Relaxed structures: amorphous Ta50Bi25Ti25 oxide

A learned potential made each cell by melting and quenching, and DFT then relaxed it at 0 K.

A cell of the glass, with its volume free (Bi8O68Ta16Ti8), relaxed in r2SCAN+rVV10:
100
Lattice="11.0076 0 0 0 11.0076 0 0 0 11.0076" pbc="T T T"
O 0.82 2.696 0.125
O 7.683 5.766 0.227
O 8.073 8.473 0.209
O 0.867 7.28 0.427
O 3.446 0.961 0.562
Ta 8.479 10.309 0.581
O 10.239 9.791 0.654
O 2.939 8.632 0.882
O 9.305 1.274 1.019
O 6.17 3.526 0.997
O 6.804 0.736 1.137
Bi 9.669 6.01 1.231
O 9.157 3.653 1.291
Ta 7.666 2.445 1.443
Ti 4.645 8.826 1.406
O 0.829 0.699 1.631
O 2.751 5.843 1.62
O 5.995 7.559 1.623
Ta 10.838 2.544 1.71
O 0.272 4.536 1.984
Ta 1.787 7.716 2.231
Bi 5.108 5.563 2.315
O 5.043 10.314 2.316
O 8.053 10.085 2.469
O 10.891 7.939 2.585
Bi 2.988 0.83 2.897
O 1.591 2.697 2.877
Bi 10.621 10.022 2.922
Ta 1.874 4.756 3.044
O 3.875 7.825 3.085
O 7.708 2.049 3.242
O 1.815 9.46 3.213
Ta 6.546 0.16 3.33
O 3.669 4.17 3.439
O 8.501 5.705 3.375
O 10.252 2.269 3.706
O 5.271 1.466 3.84
O 1.663 6.499 3.767
O 6.08 4.104 3.974
O 5.929 6.668 4.226
O 1.256 0.48 4.385
Ti 4.831 8.158 4.635
O 5.775 9.76 4.663
O 1.103 4.283 4.816
Ta 7.397 5.369 4.765
O 7.813 0.322 4.879
O 3.086 2.112 4.925
Ti 1.015 2.308 4.922
Ta 8.832 1.911 5.083
Ta 4.6 3.323 5.092
Ti 1.563 9.863 5.322
O 8.259 3.671 5.443
O 11.005 9.052 5.393
O 3.254 9.028 5.597
O 10.483 1.483 5.985
O 3.499 4.474 6.132
O 7.666 6.58 6.299
O 6.09 4.672 6.387
O 5.027 7.613 6.448
Bi 4.683 10.97 6.406
O 5.498 2.282 6.491
Ta 1.678 5.034 6.635
O 2.077 6.844 6.621
O 1.345 2.778 6.707
O 10.7 5.304 6.88
Bi 9.798 7.86 6.875
O 1.595 10.817 6.887
O 8.447 9.472 7.046
O 8.13 1.702 7.093
Ta 6.029 6.358 7.518
Ta 6.934 3.218 7.646
Ti 3.306 8.05 7.597
Ta 0.576 1.236 7.769
O 6.307 10.886 7.759
Ti 8.298 10.939 7.975
O 4.032 9.715 8.123
O 8.484 4.219 8.15
O 10.125 0.162 8.337
O 4.198 6.585 8.407
O 1.51 4.757 8.523
Ta 10.353 4.455 8.601
O 6.022 4.785 8.706
O 10.61 2.641 8.773
O 6.922 7.341 8.837
O 10.412 8.259 8.917
O 2.032 1.469 8.995
O 2.129 7.938 9.039
O 6.358 2.468 9.299
Bi 5.386 10.938 9.722
O 7.745 10.809 9.838
Bi 2.81 5.83 10.13
Ti 0.71 8.564 10.078
O 3.731 3.738 10.223
O 10.274 5.356 10.174
O 1.316 10.29 10.239
Ti 5.426 3.996 10.299
O 5.423 8.994 10.67
Ta 1.775 0.993 10.823
Ta 6.699 7.238 10.776
O 5.087 5.887 10.856

A cell of the glass, with its volume free (Bi8O68Ta16Ti8), relaxed in r2SCAN+rVV10:
100
Lattice="11.1359 0 0 0 11.1359 0 0 0 11.1359" pbc="T T T"
Ti 7.35 5.09 0.041
O 3.913 3.31 0.17
O 7.218 7.023 0.327
O 10.721 4.964 0.383
O 2.392 9.06 0.489
O 1.355 2.843 0.736
O 0.657 11.086 0.716
Ta 2.849 7.293 0.795
Bi 7.497 1.693 1.211
O 6.114 4.358 1.384
O 1.096 6.882 1.413
O 9.422 0.846 1.677
Ta 0.008 1.699 1.67
O 8.463 5.155 1.745
O 4.537 7.655 1.713
O 3.632 11.111 1.66
Ti 10.576 6.149 1.81
Ti 2.011 10.381 1.815
Ta 4.287 3.64 1.923
Bi 7.511 8.389 1.932
O 6.666 10.832 1.931
O 3.424 5.524 2.026
O 5.151 1.965 2.35
O 9.509 7.58 2.382
Ta 5.157 0.085 2.908
O 1.252 0.852 2.951
O 10.576 2.953 2.989
Ti 7.273 4.695 3.007
O 2.861 3.023 3.129
Ta 4.663 6.475 3.239
O 2.077 9.205 3.25
O 7.497 2.725 3.304
O 0.051 5.365 3.333
O 6.613 6.667 3.263
O 4.982 9.362 3.595
O 5.18 4.661 3.659
O 8.566 4.872 4.317
Ti 2.323 1.881 4.357
O 3.441 0.172 4.461
O 6.114 0.554 4.52
O 3.539 7.273 4.549
Ta 10.454 4.032 4.674
Ta 3.424 9.37 4.712
Bi 0.962 7.307 4.928
Ta 7.594 1.825 5.034
O 0.839 2.647 5.125
Bi 8.461 6.95 5.186
O 9.241 2.731 5.387
O 10.409 6.073 5.513
O 8.489 0.191 5.586
O 3.551 2.54 5.737
O 1.789 9.231 5.929
O 9.698 8.715 6.129
O 6.354 2.471 6.207
O 6.966 8.743 6.263
O 4.415 9.431 6.369
O 11.089 4.083 6.646
O 1.327 0.649 6.672
Bi 4.897 0.685 6.663
O 1.469 6.502 6.817
Ta 8.362 9.854 6.781
O 5.723 4.948 6.851
Ti 4.387 3.633 6.99
O 8.416 5.809 6.997
Ta 0.479 2.22 7.246
Ti 5.489 8.356 7.629
O 3.175 4.688 7.673
O 4.295 7.055 7.667
O 6.815 11.124 7.729
Ta 1.758 10.028 7.761
O 10 1.542 7.902
Bi 10.513 5.83 7.858
Ta 6.954 5.256 8.219
O 4.567 2.349 8.318
O 7.747 3.455 8.275
Ta 2.639 6.438 8.408
O 3.211 10.981 8.401
O 6.838 7.275 8.461
O 2.035 8.311 8.534
O 8.482 9.483 8.677
O 1.437 2.576 8.831
O 0.238 10.363 8.763
O 10.255 3.939 9.041
O 5.369 9.351 9.113
Ta 8.955 2.499 9.344
O 1.295 5.331 9.404
Ta 6.722 10.627 9.627
O 8.452 5.825 9.691
O 6.038 4.961 9.86
Ti 8.173 7.726 9.92
O 8.252 0.788 10.004
Bi 3.533 1.506 10.039
O 3.32 6.653 10.279
O 5.571 0.694 10.439
Ta 0.548 3.81 10.426
O 9.874 8.011 10.386
Bi 10.138 10.23 10.487
O 10.448 2.198 10.764
O 8.104 3.381 10.872
O 7.54 9.413 10.932

A cell of the glass, with its volume free (Bi8O68Ta16Ti8), relaxed in r2SCAN+rVV10:
100
Lattice="11.1064 0 0 0 11.1064 0 0 0 11.1064" pbc="T T T"
O 0.396 6.647 0.197
Ta 2.001 10.709 0.176
O 7.838 3.684 0.292
O 5.936 5.049 0.323
Ta 10.377 8.22 0.309
Ti 6.134 2.815 0.362
O 3.45 5.695 0.436
O 6.998 7.499 0.367
Ta 7.961 11.093 0.369
O 3.349 1.007 0.6
Ti 1.663 5.119 0.64
O 9.371 1.196 0.8
O 5.304 9.625 0.823
O 10.504 3.683 0.903
O 2.053 3.391 1.018
O 6.556 1.225 1.16
O 4.757 3.19 1.513
O 0.76 0.068 1.611
O 8.59 5.926 1.56
Ta 6.246 8.398 1.862
O 7.725 9.917 1.894
Ti 4.701 5.149 2.045
O 5.07 6.951 2.103
O 10.066 8.483 2.094
O 3.134 10.154 2.252
Bi 4.221 1.217 2.53
O 0.862 5.427 2.467
Ti 10.806 3.885 2.757
O 6.324 4.786 3.106
O 10.758 2.167 3.165
O 3.378 4.974 3.205
Ta 7.906 5.655 3.331
Ta 0.539 0.502 3.376
O 7.566 7.707 3.362
O 9.222 4.281 3.473
Ti 9.031 9.338 3.46
O 2.227 1.599 3.597
O 2.636 7.584 3.692
O 5.289 9.057 3.661
O 9.862 10.937 3.685
Ta 3.353 9.353 3.915
Ta 1.897 5.898 4.145
O 1.418 10.038 4.212
O 0.984 3.984 4.473
O 7.601 10.031 4.627
O 9.871 8.573 4.842
O 6.549 2.117 4.871
O 3.964 11.003 4.93
O 0.307 6.587 5.065
O 8.356 5.983 5.182
O 5.62 6.872 5.191
Ta 1.911 2.62 5.329
Ta 6.592 8.446 5.317
Bi 8.247 0.919 5.441
O 3.758 2.842 5.409
O 0.596 1.113 5.531
O 2.722 5.477 5.804
Ta 9.82 6.968 6.035
O 3.07 8.885 6.041
Ti 5.47 2.768 6.127
Bi 0.89 9.614 6.327
O 5.693 4.58 6.532
O 7.996 8.016 6.637
O 5.544 9.296 6.56
O 9.554 2.492 6.753
Ta 3.987 10.546 6.802
Bi 4.355 6.273 6.864
O 4.952 1.212 7.108
O 1.433 2.778 7.206
O 9.974 5.435 7.168
O 7.543 0.049 7.384
O 2.255 11.003 7.361
Ta 10.961 1.665 7.52
Bi 7.764 4.576 7.542
O 10.473 8.051 7.55
O 6.854 2.582 7.63
O 10.358 10.924 7.552
Bi 8.781 9.432 8.301
Ta 6.326 0.967 8.672
O 4.801 10.639 8.673
O 4.072 4.994 8.914
Bi 10.998 5.922 9.092
O 6.798 5.729 9.207
O 10.595 2.305 9.285
O 4.901 7.691 9.479
O 9.252 4.634 9.726
O 7.953 1.518 9.884
O 5.357 2.189 9.921
O 1.495 0.788 9.964
O 1.332 4.53 9.994
O 6.766 10.506 9.967
Ti 4.813 5.942 10.129
Ti 4.947 9.385 10.111
Bi 2.705 2.657 10.199
O 9.214 7.142 10.159
O 3.196 9.511 10.418
O 9.193 9.761 10.749
Ta 9.462 2.742 10.754
Ta 7.861 5.74 10.868
O 0.672 9.292 10.861

A cell of the glass, with its volume free (Bi8O68Ta16Ti8), relaxed in r2SCAN+rVV10:
100
Lattice="11.0078 0 0 0 11.0078 0 0 0 11.0078" pbc="T T T"
O 1.353 5.216 0.145
O 2.152 7.952 0.064
Ti 0.486 8.834 0.063
O 8.531 0.718 0.392
O 5.879 8.605 0.377
Ta 7.467 10.05 0.414
Ta 4.598 0.751 0.597
Bi 7.738 3.001 0.629
O 3.639 10.118 0.61
O 9.737 5.067 0.914
Ta 4.312 3.752 0.994
O 5.934 4.914 1.041
O 4.12 6.861 0.995
O 7.672 6.98 1.008
O 10.862 10.434 0.97
O 3.328 2.056 1.056
O 5.743 2.306 1.245
O 10.731 2.212 1.485
Ti 9.4 6.74 1.466
Bi 2.13 6.389 1.744
Ta 5.952 6.722 1.738
O 10.893 7.974 1.912
O 5.953 10.747 1.905
O 8.465 9.432 2.02
O 3.311 4.594 2.3
Ta 10.165 9.693 2.83
O 8.305 2.675 2.953
O 5.088 8.313 3.004
Ta 10.263 2.252 3.246
O 9.004 6.447 3.194
O 3.734 0.364 3.253
O 6.03 5.999 3.427
O 1.135 9.637 3.468
Ta 5.101 10.106 3.539
O 9.999 0.39 3.628
O 1.105 2.258 3.984
O 10.223 3.941 4.14
O 2.539 7.208 4.151
Bi 1.305 4.569 4.438
O 10.012 8.654 4.445
Ti 7.726 3.382 4.564
Ta 1.02 8.174 4.716
Bi 2.163 0.513 4.771
O 5.975 3.235 4.843
O 6.467 10.327 4.8
O 0.05 6.51 4.87
Bi 4.654 6.761 4.984
O 3.71 4.821 5.13
Ta 9 6.668 5.093
O 8.034 5.044 5.3
O 3.863 9.648 5.289
O 7.64 7.915 5.393
O 8.499 2.059 5.566
O 3.413 1.988 5.84
Ta 4.501 3.422 6.152
O 1.319 9.028 6.337
O 1.126 4.693 6.502
Ta 7.005 9.532 6.495
O 0.028 0.533 6.57
O 8.564 10.513 6.673
O 9.531 6.304 7.037
O 5.354 8.346 6.961
Ta 9.327 1.259 7.114
O 5.754 5.486 7.146
O 3 7.334 7.13
Ta 3.439 9.11 7.127
O 5.757 2.59 7.43
O 9.855 3.167 7.414
Ti 10.731 4.696 7.592
O 5.962 10.807 7.564
O 2.314 10.73 7.654
O 3.518 3.926 7.755
Ti 0.427 10.151 7.847
O 7.567 8.236 7.925
O 10.264 8.658 7.976
Bi 7.374 4.076 8.11
Ti 6.046 6.933 8.214
O 7.917 1.447 8.392
Bi 2.464 1.916 8.624
Ti 6.105 1.221 8.71
O 10.249 0.463 8.883
O 0.942 4 8.939
Bi 2.747 5.514 8.916
Ta 9.137 7.454 8.861
O 3.948 9.284 9.02
O 7.515 6.153 9.144
O 10.099 5.61 9.241
O 4.721 6.896 9.452
O 0.906 9.718 9.611
O 4.265 1.312 9.679
O 6.562 3.093 9.809
O 8.31 9.099 10.125
O 9.846 2.839 10.256
O 6.198 0.19 10.421
O 1.301 1.456 10.385
O 3.708 4.22 10.351
Ti 10.848 4.466 10.515
O 10.183 7.635 10.575
Ta 10.54 1.09 10.728
Ta 4.082 8.473 10.693

A cell of the glass, with its volume free (Bi8O68Ta16Ti8), relaxed in r2SCAN+rVV10:
100
Lattice="11.3175 0 0 0 11.3175 0 0 0 11.3175" pbc="T T T"
O 3.518 1.966 0.269
O 0.45 7.205 0.255
O 11.217 2.722 0.383
O 3.056 4.669 0.409
O 5.788 6.509 0.416
O 0.643 0.041 0.742
O 4.062 10.572 0.739
O 3.048 7.137 1.039
O 9.384 0.81 1.193
O 8.231 3.812 1.171
Ta 10.186 6.949 1.248
O 6.552 9.65 1.431
O 9.913 9.039 1.517
Ta 3.218 3.143 1.646
Ti 0.04 1.399 1.732
Ta 4.468 6.043 1.653
O 5.205 4.064 1.763
O 10.629 5.154 1.75
O 1.522 2.573 2.311
O 8.476 6.352 2.434
O 6.964 1.655 2.518
Ta 8.996 4.527 2.822
O 3.098 4.862 2.93
Ti 8.648 1.1 2.982
Bi 7.012 8.213 3.005
O 4.13 2.193 3.1
O 9.722 2.618 3.06
Ti 5.978 3.053 3.121
O 5.239 6.982 3.068
O 10.787 7.433 3.145
O 10.887 0.271 3.228
Ta 10.551 9.703 3.197
O 1.168 9.497 3.399
O 8.654 10.527 3.639
O 7.355 4.117 3.76
Bi 1.17 4.561 3.853
O 10.055 4.98 4.42
O 2.471 0.471 4.468
O 3.974 9.241 4.697
O 10.189 8.93 4.909
Ta 2.269 10.002 4.862
O 7.927 1.259 4.978
O 5.356 3.077 5.012
Ta 10.286 6.864 4.963
O 6.609 9.424 5.006
Ta 3.764 1.899 5.054
O 4.982 0.502 5.194
O 1.959 2.95 5.178
O 8.398 6.809 5.203
O 0.831 6.263 5.358
Ti 8.058 10.766 5.591
Ta 5.123 10.13 6.082
Bi 7.32 2.996 6.232
O 1.013 9.474 6.239
O 9.827 11.131 6.26
O 3.24 10.545 6.74
O 10.439 7.441 6.868
Bi 7.204 7.46 6.859
O 8.481 9.194 6.889
Ti 10.351 9.284 6.87
O 6.726 11.074 6.915
O 3.424 1.998 6.99
O 3.28 7.08 6.998
O 0.885 0.797 7.175
Ta 1.604 2.726 7.156
O 1.836 4.534 7.307
O 8.662 1.864 7.591
Bi 1.29 6.545 7.56
O 5.186 8.993 7.613
O 6.173 2.157 7.838
O 11.042 2.834 7.829
Ta 10.286 0.89 7.887
Ti 1.762 10.389 7.922
O 11.091 10.173 8.372
O 8.192 6.762 8.579
Ta 4.055 7.701 8.6
Ti 7.167 0.827 8.665
O 2.173 8.831 8.704
O 5.55 6.651 8.891
O 8.778 11.176 8.935
O 1.906 2.6 9.166
Bi 3.883 1.625 9.505
O 2.562 11.231 9.499
O 2.798 6.53 9.622
O 10.805 1.162 9.749
O 9.619 3.874 9.737
O 5.836 11.269 9.812
Ta 0.109 3.192 9.932
O 6.89 4.746 10.068
O 0.771 4.914 10.185
Ta 7.168 6.758 10.174
O 7.483 1.814 10.278
O 6.853 8.631 10.281
O 4.227 8.789 10.297
Ta 8.069 3.506 10.68
Bi 9.948 10.798 10.89
Ti 1.96 6.069 11.108
Ta 5.614 9.898 11.136
O 8.82 6.779 11.227
Bi 2.365 9.733 11.164

A cell of the glass, with its volume free (Bi8O68Ta16Ti8), relaxed in r2SCAN+rVV10:
100
Lattice="11.0745 0 0 0 11.0745 0 0 0 11.0745" pbc="T T T"
O 1.873 3.401 0.093
O 4.961 3.64 0.054
O 4.58 0.756 0.322
O 4.724 6.447 0.301
Ti 3.352 2.25 0.395
O 9.906 1.933 0.546
O 9.474 5.939 0.654
Ta 6.414 0.112 0.887
Bi 7.699 7.373 0.931
Ti 3.273 7.463 0.945
O 4.413 9.063 1.07
O 1.98 1.17 1.157
O 10.996 10.4 1.158
O 1.387 8.123 1.343
O 7.495 9.643 1.252
Ti 4.376 4.88 1.369
O 7.394 3.559 1.548
O 2.737 5.678 1.561
O 3.583 3.202 2.019
Ti 9.228 2.371 2.194
O 7.711 1.001 2.348
O 9.388 7.864 2.267
Ta 1.087 0.361 2.546
O 10.167 4.048 2.452
Bi 1.591 4 2.629
O 2.475 10.12 2.63
O 5.449 0.026 2.665
Ta 9.85 5.941 2.682
O 5.317 5.219 2.849
O 7.89 5.835 2.814
Bi 9.237 10.045 2.757
O 0.594 6.433 2.939
O 10.332 1.149 2.979
O 3.355 7.773 2.979
Ta 4.377 9.54 3.067
Ta 6.866 4.281 3.427
Ta 1.469 8.224 3.369
O 0.299 9.728 3.653
O 5.728 2.704 3.843
O 1.634 1.694 3.861
O 8.296 2.851 3.955
O 5.83 8.776 4.007
Ta 6.91 1.3 4.263
O 7.983 10.629 4.624
O 9.769 5.927 4.726
O 1.898 4.258 4.831
O 3.468 9.852 4.779
O 1.355 7.535 5.074
O 7.159 4.97 5.186
O 5.712 0.182 5.347
O 7.912 7.871 5.291
O 10.687 2.876 5.637
Ta 6.828 9.387 5.596
Ta 1.484 2.307 5.771
O 3.329 1.466 6.011
O 7.429 1.913 6.057
Bi 1.003 5.755 6.142
Ta 8.399 6.185 6.068
Ti 9.021 2.919 6.369
Ta 4.016 10.728 6.361
O 0.836 0.779 6.648
O 5.295 9.261 6.73
O 9.016 4.625 7.138
O 2.639 6.796 7.189
O 1.961 3.369 7.337
O 6.84 6.473 7.343
O 7.893 9.698 7.355
O 9.398 7.299 7.496
O 2.694 10.188 7.643
Bi 4.45 2.825 7.724
O 10.867 9.523 7.73
O 9.233 1.992 7.885
O 4.905 0.608 7.979
Ti 1.006 10.792 8.169
Bi 7.103 0.628 8.464
Ta 9.262 8.901 8.531
O 4.705 5.376 8.729
O 6.279 2.793 8.932
Ta 3.2 6.554 8.898
Ta 6.225 6.681 9.026
O 4.793 7.938 9.041
O 0.679 1.376 9.224
O 1.936 5.241 9.322
Ti 1.634 3.398 9.355
O 10.893 3.618 9.354
O 3.288 2.324 9.452
O 9.323 10.987 9.469
Bi 9.564 5.306 9.604
O 7.701 7.859 9.61
Ta 9.964 1.746 9.719
Bi 4.103 10.068 9.882
O 1.482 10.159 9.95
O 8.656 3.408 9.995
O 6.258 10.33 10.143
O 7.074 5.345 10.207
O 10.231 8.376 10.165
O 2.543 7.778 10.293
Ta 6.842 3.404 10.691
O 7.254 1.48 10.924
Ti 0.558 9.131 11.068
